Relaxed surfaces of Si (Fd-3m)

Miller indices refer to the conventional cell with roughly a = 14.7 Å. A slab's termination, or an adsorbate's site, needn't be the most stable one. Unless it was free, the lattice is the bulk crystal's, which may come from another functional.

A (531) slab (Si170), relaxed in r2SCAN:
170
Lattice="17.9839 0 0 -2.9973 17.7324 0 0 0 28.0234" pbc="T T F"
Si 6.018 15.628 6.557
Si 11.65 16.607 6.733
Si 0.579 13.692 6.855
Si 0.544 15.89 7.615
Si 13.61 11.388 7.809
Si 11.212 14.58 7.791
Si 2.454 16.981 8.137
Si 2.43 14.324 8.237
Si 4.38 15.694 8.197
Si 9.763 16.695 8.185
Si 9.11 14.055 8.344
Si 7.581 15.808 8.268
Si 15.736 11.451 8.632
Si 0 0.313 8.656
Si 12.986 16.899 8.738
Si -0.713 13.19 8.931
Si -1.058 16.862 9.018
Si 12.631 13.169 9.069
Si 0.005 2.376 9.45
Si 13.527 9.725 9.43
Si 16.359 9.531 9.692
Si 14.825 7.834 9.819
Si 12.751 0.702 9.859
Si 5.219 0.803 9.894
Si 5.545 3.105 9.904
Si 3.921 10.793 9.945
Si 2.806 12.835 10.023
Si 13.793 15 9.969
Si -1.841 14.93 10.072
Si 12.639 3.017 10.227
Si 8.005 10.557 10.188
Si 9.029 12.633 10.199
Si 14.473 4.348 10.326
Si 15.013 0.555 10.387
Si 3.006 0.504 10.545
Si 4.817 15.92 10.542
Si 3.65 3.975 10.623
Si 9.092 5.007 10.637
Si 2.511 9.225 10.603
Si 7.138 15.912 10.613
Si 16.054 2.654 10.69
Si 9.529 9.061 10.736
Si 0.63 12.306 10.655
Si 1.877 2.531 10.785
Si 11.278 12.266 10.794
Si 0.319 9.994 10.927
Si 11.688 9.964 10.926
Si 5.903 10.645 11.196
Si 7.21 3.835 11.353
Si 10.827 3.748 11.54
Si 4.063 13.978 11.619
Si 3.645 17.687 11.562
Si 8.324 17.696 11.576
Si 9.105 7.045 11.829
Si 7.855 13.954 11.754
Si 14.495 7.721 12.188
Si 3.426 7.872 12.248
Si 13.094 15.175 12.222
Si 3.777 5.547 12.304
Si -1.139 15.079 12.34
Si 14.177 5.398 12.409
Si 5.924 12.733 12.358
Si 7.81 1.8 12.46
Si 11.993 17.215 12.465
Si 10.151 1.735 12.586
Si -0.009 17.139 12.618
Si 12.473 8.81 12.819
Si 5.501 8.914 12.758
Si 0.444 13.384 12.751
Si 11.561 13.484 12.791
Si 6.036 5.228 12.883
Si 1.186 2.763 13.043
Si 16.805 2.796 12.964
Si 11.975 5.05 13.109
Si 7.15 7.272 13.162
Si 0.035 9.557 13.224
Si 2.233 16.776 13.246
Si 9.796 16.832 13.195
Si 10.919 7.111 13.34
Si 2.515 14.432 13.331
Si 9.485 14.505 13.378
Si 14.932 15.186 13.698
Si 16.097 8.329 13.829
Si 16.097 0.813 14.034
Si 2.363 4.599 13.971
Si 1.887 8.307 13.989
Si 15.621 4.521 14.053
Si 1.887 0.79 14.195
Si 0.054 11.665 14.325
Si 5.501 12.347 14.645
Si 7.064 2.008 14.683
Si 12.472 12.42 14.692
Si 5.191 10.02 14.828
Si 12.754 10.076 14.777
Si 14.951 17.295 14.799
Si 10.834 1.848 14.862
Si 6.009 4.069 14.915
Si 16.798 6.357 14.98
Si 11.948 3.892 15.141
Si 1.179 6.324 15.06
Si 5.511 0.31 15.204
Si 3.426 13.368 15.233
Si 12.482 0.205 15.265
Si 14.543 13.467 15.272
Si 7.833 7.385 15.438
Si 14.995 9.713 15.405
Si 3.807 3.722 15.615
Si 10.174 7.32 15.564
Si 2.994 9.637 15.558
Si 14.207 3.573 15.72
Si -1.859 11.773 15.684
Si 9.062 14.119 15.665
Si 14.558 1.248 15.776
Si 3.488 1.399 15.835
Si 1.893 11.677 15.801
Si 8.879 2.074 16.195
Si 7.132 12.898 16.27
Si 6.662 9.156 16.448
Si 10.924 12.874 16.404
Si 7.157 5.372 16.484
Si 11.342 9.165 16.462
Si 10.774 5.284 16.671
Si 9.083 16.207 16.828
Si 3.298 16.888 17.098
Si 14.668 16.858 17.097
Si 16.107 6.589 17.238
Si 3.709 14.585 17.229
Si 8.455 0.059 17.287
Si 1.93 6.465 17.333
Si 8.892 4.113 17.386
Si 14.334 5.144 17.401
Si 7.849 10.94 17.41
Si 14.356 14.546 17.368
Si 12.475 17.627 17.421
Si 14.978 8.615 17.478
Si 10.17 10.932 17.482
Si 2.971 8.565 17.636
Si 3.511 4.772 17.697
Si 5.344 6.103 17.797
Si 5.958 14.219 17.825
Si 6.981 16.295 17.835
Si -1.156 11.922 17.951
Si 12.181 14.017 18.001
Si 12.439 6.015 18.119
Si 12.765 8.316 18.13
Si 1.194 11.852 18.054
Si 11.066 16.058 18.079
Si 3.158 1.285 18.205
Si 5.233 8.417 18.164
Si -1.373 17.321 18.331
Si -0.005 6.743 18.574
Si 1.459 17.127 18.594
Si 16.045 9.99 19.006
Si 2.355 13.683 18.955
Si -2.284 13.662 19.093
Si 2 9.953 19.285
Si 0 8.807 19.367
Si -0.749 15.401 19.391
Si 5.877 12.796 19.679
Si 5.223 10.157 19.839
Si 7.406 11.044 19.755
Si 10.606 11.158 19.826
Si 12.556 12.527 19.786
Si 12.532 9.87 19.887
Si 3.775 12.272 20.233
Si 1.377 15.464 20.215
Si 14.443 10.961 20.408
Si 14.408 13.16 21.168
Si 3.336 10.245 21.29
Si 8.969 11.223 21.466

A (531) slab (Si170), relaxed in r2SCAN:
170
Lattice="17.9839 0 0 -2.9973 17.7324 0 0 0 28.0234" pbc="T T F"
Si 6.018 15.644 6.555
Si 11.653 16.595 6.731
Si 0.583 13.688 6.859
Si 0.548 15.886 7.616
Si 13.606 11.386 7.769
Si 11.211 14.574 7.791
Si 2.461 16.974 8.136
Si 2.437 14.317 8.236
Si 4.388 15.683 8.205
Si 9.764 16.706 8.176
Si 9.105 14.056 8.345
Si 7.585 15.816 8.267
Si 15.721 11.453 8.638
Si 0.004 0.308 8.651
Si 12.994 16.884 8.736
Si -0.717 13.184 8.934
Si -1.052 16.856 9.018
Si 12.628 13.158 9.061
Si 0.014 2.371 9.441
Si 13.512 9.743 9.407
Si -1.611 9.547 9.691
Si 14.824 7.87 9.817
Si 12.761 0.694 9.863
Si 5.228 0.784 9.904
Si 5.518 3.082 10.011
Si 3.917 10.786 9.966
Si 2.809 12.828 10.025
Si 13.795 14.984 9.966
Si -1.839 14.926 10.074
Si 12.635 3.007 10.22
Si 8.001 10.562 10.197
Si 9.027 12.634 10.201
Si 15.022 0.544 10.384
Si 14.47 4.309 10.353
Si 3.012 0.504 10.544
Si 4.821 15.914 10.549
Si 3.617 4.023 10.591
Si 9.08 5.012 10.634
Si 2.512 9.203 10.589
Si 7.141 15.91 10.613
Si 16.066 2.638 10.687
Si 9.522 9.062 10.723
Si 0.633 12.306 10.655
Si 1.883 2.533 10.777
Si 11.275 12.268 10.792
Si 0.332 9.99 10.922
Si 11.678 9.963 10.911
Si 5.904 10.643 11.203
Si 7.218 3.839 11.39
Si 10.828 3.749 11.513
Si 4.064 13.974 11.624
Si 3.654 17.679 11.575
Si 8.328 17.693 11.573
Si 9.091 7.054 11.822
Si 7.852 13.953 11.755
Si 14.495 7.726 12.183
Si 13.102 15.17 12.219
Si 3.774 5.549 12.31
Si 3.425 7.872 12.254
Si -1.138 15.081 12.34
Si 14.179 5.404 12.407
Si 5.925 12.732 12.363
Si 7.814 1.794 12.475
Si 12 17.211 12.462
Si 10.156 1.738 12.577
Si -0.006 17.141 12.618
Si 0.443 13.386 12.75
Si 12.47 8.814 12.805
Si 5.499 8.914 12.765
Si 11.562 13.484 12.787
Si 6.03 5.229 12.904
Si 1.189 2.761 13.04
Si 16.81 2.792 12.962
Si 11.974 5.053 13.09
Si 7.147 7.274 13.172
Si 0.034 9.559 13.221
Si 9.801 16.831 13.191
Si 10.915 7.115 13.326
Si 2.514 14.432 13.333
Si 2.234 16.775 13.255
Si 9.487 14.505 13.374
Si 14.935 15.186 13.702
Si 16.096 8.33 13.828
Si 16.1 0.81 14.032
Si 15.625 4.521 14.047
Si 2.359 4.598 13.976
Si 1.884 8.309 13.991
Si 1.888 0.79 14.195
Si 0.052 11.666 14.322
Si 5.499 12.347 14.65
Si 7.069 2.005 14.698
Si 12.472 12.42 14.69
Si 5.186 10.021 14.832
Si 12.753 10.077 14.768
Si 14.952 17.292 14.802
Si 10.836 1.845 14.852
Si 6.01 4.067 14.933
Si 16.794 6.359 14.983
Si 11.953 3.89 15.12
Si 1.174 6.328 15.061
Si 5.514 0.305 15.218
Si 3.425 13.368 15.237
Si 12.485 0.206 15.258
Si 14.544 13.466 15.274
Si 7.828 7.382 15.447
Si 14.993 9.711 15.406
Si 10.17 7.326 15.548
Si 3.805 3.716 15.616
Si 2.986 9.641 15.561
Si 14.21 3.57 15.713
Si -1.859 11.771 15.683
Si 9.062 14.12 15.66
Si 14.559 1.247 15.77
Si 3.489 1.393 15.841
Si 1.885 11.682 15.805
Si 8.893 2.065 16.201
Si 7.134 12.899 16.268
Si 11.332 9.173 16.449
Si 10.923 12.878 16.4
Si 7.156 5.371 16.51
Si 6.658 9.159 16.451
Si 10.766 5.281 16.634
Si 9.083 16.209 16.82
Si 3.308 16.888 17.112
Si 14.655 16.862 17.101
Si 16.101 6.587 17.246
Si 3.711 14.584 17.232
Si 8.462 0.057 17.301
Si 1.918 6.481 17.337
Si 8.904 4.107 17.389
Si 14.367 5.096 17.432
Si 7.845 10.942 17.41
Si 14.354 14.546 17.368
Si 12.474 17.649 17.434
Si 14.972 8.615 17.48
Si 10.165 10.938 17.474
Si 2.962 8.575 17.639
Si 3.513 4.81 17.671
Si 5.349 6.113 17.803
Si 5.96 14.218 17.823
Si 6.985 16.29 17.827
Si -1.158 11.926 17.95
Si 12.466 6.037 18.012
Si 12.178 14.023 17.998
Si 12.756 8.336 18.119
Si 1.192 11.868 18.057
Si 11.069 16.066 18.057
Si 3.16 1.25 18.206
Si 5.223 8.426 18.161
Si -1.386 17.305 18.332
Si -0.014 6.748 18.583
Si 1.475 17.109 18.617
Si 16.039 9.996 19.005
Si 2.358 13.693 18.963
Si -2.28 13.668 19.09
Si 1.992 9.968 19.288
Si -0.004 8.812 19.372
Si -0.735 15.398 19.385
Si 5.881 12.796 19.678
Si 5.222 10.146 19.848
Si 7.402 11.036 19.757
Si 10.599 11.168 19.818
Si 12.55 12.535 19.787
Si 12.525 9.878 19.887
Si 3.776 12.278 20.232
Si 1.38 15.466 20.254
Si 14.438 10.966 20.407
Si 14.404 13.164 21.164
Si 3.334 10.256 21.292
Si 8.969 11.208 21.468

A (210) slab (Si136), relaxed in r2SCAN with the first 63 atoms held:
136
Lattice="14.6838 0 0 -7.3419 16.417 0 0 0 27.9669" pbc="T T F"
Si 13.693 1.606 11.066
Si 1.902 7.896 11.125
Si 4.662 1.546 11.185
Si 5.573 3.727 11.257
Si 4.155 7.216 11.352
Si 0.991 0.384 11.473
Si 10.022 0.503 11.533
Si 4.662 12.631 11.605
Si -0.991 12.75 11.664
Si 10.529 5.918 11.785
Si 9.111 9.407 11.881
Si -1.902 5.237 12.012
Si -4.662 11.587 11.953
Si 0.991 11.528 12.071
Si -0.484 14.992 12.218
Si 9.177 4.104 12.39
Si 6.858 9.634 12.561
Si 8.333 13.098 12.708
Si 12.782 2.971 12.767
Si 2.68 13.038 12.827
Si 1.769 15.219 12.898
Si 10.529 2.291 12.994
Si 6.351 11.876 13.115
Si 10.022 7.706 13.246
Si -2.68 11.995 13.175
Si 0.991 7.825 13.306
Si 4.155 0.993 13.427
Si 5.573 4.482 13.522
Si 4.662 6.662 13.594
Si 1.902 0.312 13.654
Si -0.991 6.603 13.713
Si 0.484 10.067 13.86
Si -1.835 15.596 14.031
Si 7.826 4.709 14.203
Si 6.351 8.173 14.349
Si -5.44 14.463 14.409
Si -2.68 8.113 14.468
Si -1.769 10.293 14.54
Si -3.187 13.783 14.636
Si 8.333 6.951 14.757
Si 2.68 7.069 14.816
Si 4.662 2.781 14.888
Si -0.991 2.9 14.947
Si 3.187 12.484 15.068
Si 10.022 1.737 15.236
Si 1.769 15.974 15.164
Si 5.44 11.804 15.295
Si 0.991 1.678 15.355
Si -0.484 5.141 15.501
Si 1.835 10.671 15.673
Si -0.484 16.201 15.845
Si 8.333 3.247 15.991
Si 2.68 3.188 16.11
Si 5.44 9.538 16.051
Si 1.769 5.368 16.182
Si 3.187 8.858 16.277
Si 6.351 2.026 16.398
Si 12.004 2.144 16.458
Si 2.68 14.273 16.53
Si -6.351 14.391 16.589
Si -3.187 7.559 16.71
Si -1.769 11.049 16.806
Si -2.68 13.229 16.878
Si -1.746 7.419 6.681
Si 9.1 3.667 6.775
Si 13.18 2.388 7.063
Si 11.335 3.786 7.45
Si -2.509 9.474 7.452
Si 0.026 8.108 7.987
Si 9.454 1.806 8.106
Si 1.023 10.186 8.103
Si 11.615 1.174 8.235
Si 11.998 5.924 8.337
Si -1.084 11.01 8.313
Si -4.254 10.146 8.628
Si -1.831 15.08 8.622
Si 8.413 4.869 8.735
Si -5.683 13.845 8.844
Si 2.613 5.005 8.876
Si 6.566 6.241 8.9
Si 6.906 8.429 8.913
Si -4.033 15.406 9.064
Si -0.543 3.001 9.19
Si 1.755 3.005 9.2
Si 10.041 6.411 9.531
Si 0.924 6.515 9.479
Si -1.935 12.869 9.481
Si 9.114 8.571 9.653
Si -4.199 12.21 9.694
Si -1.009 5.229 9.834
Si 4.637 5.424 9.914
Si 2.716 1.07 9.99
Si 8.316 1.256 10.069
Si 11.991 0.139 10.325
Si 1.819 10.143 10.336
Si -1.027 16.41 10.393
Si 4.052 10.7 10.498
Si 7.827 3.501 10.586
Si 5.65 14.494 10.637
Si 5.558 8.989 10.717
Si 7.958 14.536 10.854
Si 9.24 6.926 16.933
Si 6.406 13.111 17.011
Si 0.513 0.208 17.126
Si 4.833 14.826 17.118
Si -1.86 5.736 17.297
Si 0.507 11.434 17.449
Si -0.887 14.636 17.562
Si 12.943 0.393 17.674
Si 9.178 4.663 17.671
Si 11.408 3.98 17.772
Si -4.666 13.632 18.085
Si -2.721 9.372 18.174
Si 6.354 9.553 18.236
Si 1.139 13.582 18.297
Si 3.244 2.757 18.389
Si 1.893 6.027 18.463
Si 2.848 8.164 18.497
Si 2.24 0.675 18.622
Si 5.478 2.025 18.605
Si 8.33 8.346 18.583
Si -0.317 6.715 18.75
Si 0.936 9.54 18.802
Si 8.932 11.705 18.776
Si -2.192 16.124 18.829
Si 6.669 11.799 18.942
Si 9.983 9.805 19.296
Si 7.6 4.703 19.379
Si 4.954 8.182 19.561
Si -0.972 8.662 19.618
Si -4.147 15.332 19.645
Si 7.149 6.837 19.913
Si 2.707 4.429 19.952
Si 4.838 5.119 20.437
Si 6.284 3.244 20.477
Si 5.494 7.127 21.572

A (210) slab (Si136), relaxed in r2SCAN with the first 63 atoms held:
136
Lattice="14.6838 0 0 -7.3419 16.417 0 0 0 27.9669" pbc="T T F"
Si 13.693 1.606 11.066
Si 1.902 7.896 11.125
Si 4.662 1.546 11.185
Si 5.573 3.727 11.257
Si 4.155 7.216 11.352
Si 0.991 0.384 11.473
Si 10.022 0.503 11.533
Si 4.662 12.631 11.605
Si -0.991 12.75 11.664
Si 10.529 5.918 11.785
Si 9.111 9.407 11.881
Si -1.902 5.237 12.012
Si -4.662 11.587 11.953
Si 0.991 11.528 12.071
Si -0.484 14.992 12.218
Si 9.177 4.104 12.39
Si 6.858 9.634 12.561
Si 8.333 13.098 12.708
Si 12.782 2.971 12.767
Si 2.68 13.038 12.827
Si 1.769 15.219 12.898
Si 10.529 2.291 12.994
Si 6.351 11.876 13.115
Si 10.022 7.706 13.246
Si -2.68 11.995 13.175
Si 0.991 7.825 13.306
Si 4.155 0.993 13.427
Si 5.573 4.482 13.522
Si 4.662 6.662 13.594
Si 1.902 0.312 13.654
Si -0.991 6.603 13.713
Si 0.484 10.067 13.86
Si -1.835 15.596 14.031
Si 7.826 4.709 14.203
Si 6.351 8.173 14.349
Si -5.44 14.463 14.409
Si -2.68 8.113 14.468
Si -1.769 10.293 14.54
Si -3.187 13.783 14.636
Si 8.333 6.951 14.757
Si 2.68 7.069 14.816
Si 4.662 2.781 14.888
Si -0.991 2.9 14.947
Si 3.187 12.484 15.068
Si 10.022 1.737 15.236
Si 1.769 15.974 15.164
Si 5.44 11.804 15.295
Si 0.991 1.678 15.355
Si -0.484 5.141 15.501
Si 1.835 10.671 15.673
Si -0.484 16.201 15.845
Si 8.333 3.247 15.991
Si 2.68 3.188 16.11
Si 5.44 9.538 16.051
Si 1.769 5.368 16.182
Si 3.187 8.858 16.277
Si 6.351 2.026 16.398
Si 12.004 2.144 16.458
Si 2.68 14.273 16.53
Si -6.351 14.391 16.589
Si -3.187 7.559 16.71
Si -1.769 11.049 16.806
Si -2.68 13.229 16.878
Si -1.747 7.418 6.681
Si 9.103 3.66 6.769
Si 13.18 2.394 7.069
Si 11.334 3.788 7.446
Si -2.518 9.477 7.434
Si 0.02 8.106 7.992
Si 9.451 1.798 8.1
Si 1.009 10.182 8.112
Si 11.621 1.182 8.244
Si 12.003 5.926 8.337
Si -1.095 11.007 8.312
Si -4.247 10.155 8.623
Si -1.828 15.081 8.616
Si 8.413 4.864 8.729
Si 2.61 5 8.871
Si 6.545 6.205 8.866
Si -5.68 13.848 8.851
Si 6.917 8.373 8.984
Si -4.029 15.404 9.066
Si -0.541 3 9.193
Si 1.756 3.003 9.2
Si 10.041 6.41 9.527
Si 0.928 6.512 9.478
Si -1.933 12.875 9.48
Si 9.132 8.577 9.654
Si -4.196 12.215 9.696
Si -1.007 5.228 9.835
Si 4.628 5.42 9.914
Si 2.716 1.07 9.989
Si 8.313 1.255 10.071
Si 11.993 0.137 10.329
Si 1.821 10.143 10.335
Si -1.028 16.409 10.392
Si 4.052 10.717 10.473
Si 7.828 3.5 10.586
Si 5.649 14.495 10.64
Si 5.541 8.999 10.734
Si 7.954 14.538 10.858
Si 9.243 6.923 16.931
Si 6.409 13.092 17.022
Si 0.51 0.203 17.12
Si 4.84 14.802 17.113
Si -1.885 5.711 17.292
Si 0.503 11.431 17.445
Si 12.938 0.377 17.631
Si 9.243 4.653 17.649
Si -0.895 14.64 17.565
Si 11.457 3.922 17.894
Si -4.674 13.61 18.084
Si -2.738 9.377 18.173
Si 6.383 9.588 18.222
Si 1.129 13.58 18.271
Si 3.229 2.75 18.39
Si 1.885 6.035 18.463
Si 2.831 8.179 18.5
Si 2.222 0.672 18.626
Si 5.46 2.016 18.596
Si 8.351 8.36 18.58
Si -0.333 6.702 18.724
Si 0.917 9.542 18.802
Si 8.925 11.672 18.77
Si -2.199 16.117 18.84
Si 6.658 11.816 18.993
Si 7.689 4.719 19.372
Si 9.997 9.804 19.363
Si 4.945 8.251 19.539
Si -0.985 8.649 19.599
Si -4.16 15.321 19.632
Si 2.676 4.421 19.953
Si 7.238 6.847 19.958
Si 6.293 3.291 20.399
Si 4.805 5.101 20.419
Si 5.485 7.119 21.482

A (210) slab (Si136), relaxed in r2SCAN:
136
Lattice="14.6838 0 0 -7.3419 16.417 0 0 0 26.9254" pbc="T T F"
Si 1.144 4.54 6.49
Si -2.702 8.666 6.603
Si -3.034 14.281 6.572
Si 4.634 3.336 7.584
Si 5.531 1.317 7.703
Si -0.547 3.605 7.779
Si -4.925 13.616 7.777
Si 0.138 6.052 8.004
Si -2.552 12.565 8.108
Si 8.65 3.853 8.238
Si 7.672 1.768 8.33
Si -1.906 7.248 8.253
Si -3.019 10.259 8.275
Si 6.309 15.992 8.272
Si 2.521 3.815 8.384
Si 12.435 4.957 8.411
Si -5.011 11.454 8.401
Si 6.422 4.41 8.489
Si -2.743 15.781 8.485
Si 3.095 8.972 9.023
Si 1.583 12.804 9.141
Si -6.418 14.898 9.118
Si -0.471 1.707 9.199
Si 5.218 8.385 9.299
Si 1.668 7.176 9.425
Si 2.574 14.769 9.419
Si -0.717 12.941 9.61
Si 8.282 0.003 9.762
Si 1.772 2.07 9.832
Si 5.422 6.106 9.811
Si -4.654 16.321 9.797
Si 3.161 5.469 9.95
Si 4.781 15.335 10.028
Si -1.06 15.212 10.081
Si 2.626 10.969 10.173
Si 8.386 11.139 10.334
Si 11.557 4.276 10.472
Si 9.28 3.648 10.555
Si -1.803 7.779 10.578
Si -2.688 9.93 10.619
Si 6.383 9.888 10.653
Si 7.806 13.36 10.851
Si 12.873 2.423 10.987
Si 0.442 7.967 11.236
Si 9.271 1.389 11.388
Si -1.03 11.436 11.383
Si 4.656 11.403 11.358
Si 5.546 13.592 11.46
Si 11.507 0.634 11.56
Si 0.966 10.214 11.716
Si -2.674 6.062 11.924
Si 10.031 10.361 11.854
Si 6.364 6.184 11.967
Si -4.164 15.763 12.034
Si 1.77 2.821 12.104
Si 2.683 4.989 12.214
Si 8.354 4.962 12.314
Si -1.923 15.098 12.272
Si 6.88 8.439 12.469
Si -5.508 13.949 12.658
Si -0.48 3.044 12.807
Si 0.999 6.497 12.99
Si 10.024 6.47 13.122
Si -1.914 12.838 13.056
Si 9.126 8.649 13.197
Si -4.158 12.152 13.316
Si -0.981 5.273 13.387
Si 4.658 5.429 13.446
Si 2.684 1.138 13.48
Si 8.323 1.293 13.538
Si 4.158 10.831 13.61
Si 5.557 14.335 13.728
Si 12.002 0.097 13.804
Si 6.343 0.07 13.935
Si 1.914 10.146 13.869
Si 7.822 3.523 14.118
Si 5.508 9.035 14.267
Si 7.803 14.544 14.456
Si 13.671 1.604 14.611
Si 4.659 1.578 14.711
Si 1.923 7.886 14.653
Si 5.572 3.746 14.822
Si 4.164 7.221 14.892
Si 0.978 0.383 14.958
Si 10.016 0.505 15.002
Si 4.653 12.623 15.072
Si -0.966 12.77 15.21
Si 10.519 5.933 15.365
Si -1.929 5.178 15.538
Si 9.137 9.392 15.466
Si 1.03 11.548 15.542
Si -4.656 11.581 15.568
Si -0.442 15.017 15.689
Si 9.152 4.143 15.939
Si 6.877 9.624 16.074
Si 2.688 13.054 16.306
Si 8.301 13.095 16.273
Si 1.803 15.205 16.348
Si 12.745 2.919 16.37
Si 10.469 2.291 16.453
Si 6.298 11.844 16.591
Si 1.06 7.772 16.845
Si -2.626 12.015 16.753
Si 9.903 7.649 16.897
Si 4.181 1.097 16.975
Si 1.92 0.461 17.114
Si 5.57 4.497 17.093
Si 4.654 6.663 17.128
Si -0.941 6.564 17.163
Si 0.717 10.043 17.315
Si -2.574 8.215 17.507
Si -1.668 15.808 17.501
Si -5.218 14.599 17.626
Si 7.813 4.859 17.727
Si 6.418 8.086 17.807
Si -1.583 10.18 17.785
Si -3.095 14.012 17.902
Si 0.919 2.157 18.437
Si 2.743 7.203 18.44
Si 9.591 1.61 18.514
Si 4.821 2.751 18.541
Si 5.011 11.53 18.525
Si -0.33 4.799 18.595
Si 13.375 2.713 18.687
Si 8.375 6.991 18.653
Si 3.019 12.725 18.65
Si 1.906 15.736 18.673
Si 2.552 10.419 18.817
Si 7.204 0.515 18.921
Si 7.889 2.962 19.147
Si 4.925 9.368 19.148
Si 1.811 5.25 19.223
Si 2.708 3.231 19.341
Si 2.702 14.318 20.322
Si 6.198 2.027 20.435
Si 3.034 8.703 20.353

A (110) slab (Si68), relaxed in r2SCAN:
68
Lattice="10.383 0 0 0 14.6838 0 0 0 24.103" pbc="T T F"
Si 2.596 1.455 6.481
Si 1.441 5.364 6.948
Si 3.75 5.364 6.948
Si 1.19 3.12 7.257
Si 4.001 3.12 7.257
Si 7.787 1.757 8.242
Si 2.596 0.502 8.691
Si 5.716 2.65 8.836
Si 9.859 2.65 8.836
Si 0.537 11.978 8.818
Si 4.655 11.978 8.818
Si 0.617 6.314 8.924
Si 4.575 6.314 8.924
Si 2.596 12.87 8.879
Si 5.795 8.251 9.174
Si 9.779 8.251 9.174
Si 7.787 14.453 9.19
Si 0.672 0.963 9.982
Si 4.52 0.963 9.982
Si 5.775 13.649 10.025
Si 9.799 13.649 10.025
Si 5.764 4.626 10.101
Si 9.81 4.626 10.101
Si 2.596 6.896 10.1
Si 0.522 10.054 10.137
Si 4.67 10.054 10.137
Si 7.787 7.783 10.264
Si 2.596 9.138 10.812
Si 7.787 5.513 10.908
Si 1.407 1.877 12.023
Si 3.785 1.877 12.023
Si 0.705 4.126 12.006
Si 4.486 4.126 12.006
Si 2.596 5.494 11.966
Si 7.787 9.189 12.137
Si 5.897 10.557 12.097
Si 9.678 10.557 12.097
Si 6.598 12.807 12.08
Si 8.976 12.807 12.08
Si 2.596 9.171 13.195
Si 7.787 5.546 13.291
Si 2.596 6.9 13.839
Si 5.713 4.63 13.966
Si 9.861 4.63 13.966
Si 7.787 7.788 14.003
Si 0.573 10.058 14.002
Si 4.619 10.058 14.002
Si 0.584 1.035 14.078
Si 4.608 1.035 14.078
Si 5.863 13.72 14.121
Si 9.711 13.72 14.121
Si 2.596 0.231 14.913
Si 0.604 6.432 14.929
Si 4.588 6.432 14.929
Si 7.787 1.814 15.224
Si 5.808 8.37 15.179
Si 9.766 8.37 15.179
Si 5.728 2.705 15.285
Si 9.846 2.705 15.285
Si 0.524 12.034 15.267
Si 4.667 12.034 15.267
Si 7.787 14.182 15.412
Si 2.596 12.926 15.861
Si 6.382 11.564 16.846
Si 9.193 11.564 16.846
Si 6.633 9.32 17.155
Si 8.942 9.32 17.155
Si 7.787 13.229 17.622

A (110) slab (Si68), relaxed in r2SCAN with the first 24 atoms held:
68
Lattice="10.383 0 0 0 14.6838 0 0 0 22.9089" pbc="T T F"
Si 7.787 5.573 9.663
Si 2.596 9.111 9.663
Si 1.402 1.902 10.857
Si 3.79 1.902 10.857
Si 0.684 4.155 10.857
Si 4.507 4.155 10.857
Si 2.596 5.506 10.857
Si 7.787 9.177 10.857
Si 5.876 10.529 10.857
Si 9.699 10.529 10.857
Si 6.593 12.782 10.857
Si 8.981 12.782 10.857
Si 7.787 5.573 12.052
Si 2.596 9.111 12.052
Si 5.742 4.662 12.809
Si 9.833 4.662 12.809
Si 2.596 6.858 12.769
Si 7.787 7.826 12.769
Si 0.55 10.022 12.809
Si 4.641 10.022 12.809
Si 0.644 0.991 12.903
Si 4.547 0.991 12.903
Si 5.836 13.693 12.903
Si 9.739 13.693 12.903
Si 5.695 2.701 7.547
Si 9.879 2.701 7.547
Si 0.504 11.983 7.547
Si 4.688 11.983 7.547
Si 7.787 1.877 7.652
Si 2.596 12.807 7.652
Si 2.596 0.355 7.939
Si 7.787 14.329 7.939
Si 0.549 6.402 8.082
Si 4.642 6.402 8.082
Si 5.741 8.282 8.082
Si 9.834 8.282 8.082
Si 0.565 1.038 8.814
Si 4.626 1.038 8.814
Si 5.757 13.645 8.814
Si 9.818 13.645 8.814
Si 5.779 4.577 8.921
Si 9.796 4.577 8.921
Si 0.587 10.107 8.921
Si 4.604 10.107 8.921
Si 2.596 6.878 8.961
Si 7.787 7.806 8.961
Si 0.64 6.353 13.989
Si 4.551 6.353 13.989
Si 5.832 8.331 13.989
Si 9.743 8.331 13.989
Si 5.709 2.696 14.059
Si 9.866 2.696 14.059
Si 0.517 11.988 14.059
Si 4.674 11.988 14.059
Si 2.596 0.555 14.215
Si 7.787 14.129 14.215
Si 7.787 1.745 14.298
Si 2.596 12.939 14.298
Si 1.189 3.167 15.676
Si 4.002 3.167 15.676
Si 6.381 11.517 15.676
Si 9.194 11.517 15.676
Si 1.432 5.401 15.976
Si 3.759 5.401 15.976
Si 6.624 9.283 15.976
Si 8.951 9.283 15.976
Si 2.596 1.5 16.436
Si 7.787 13.184 16.436
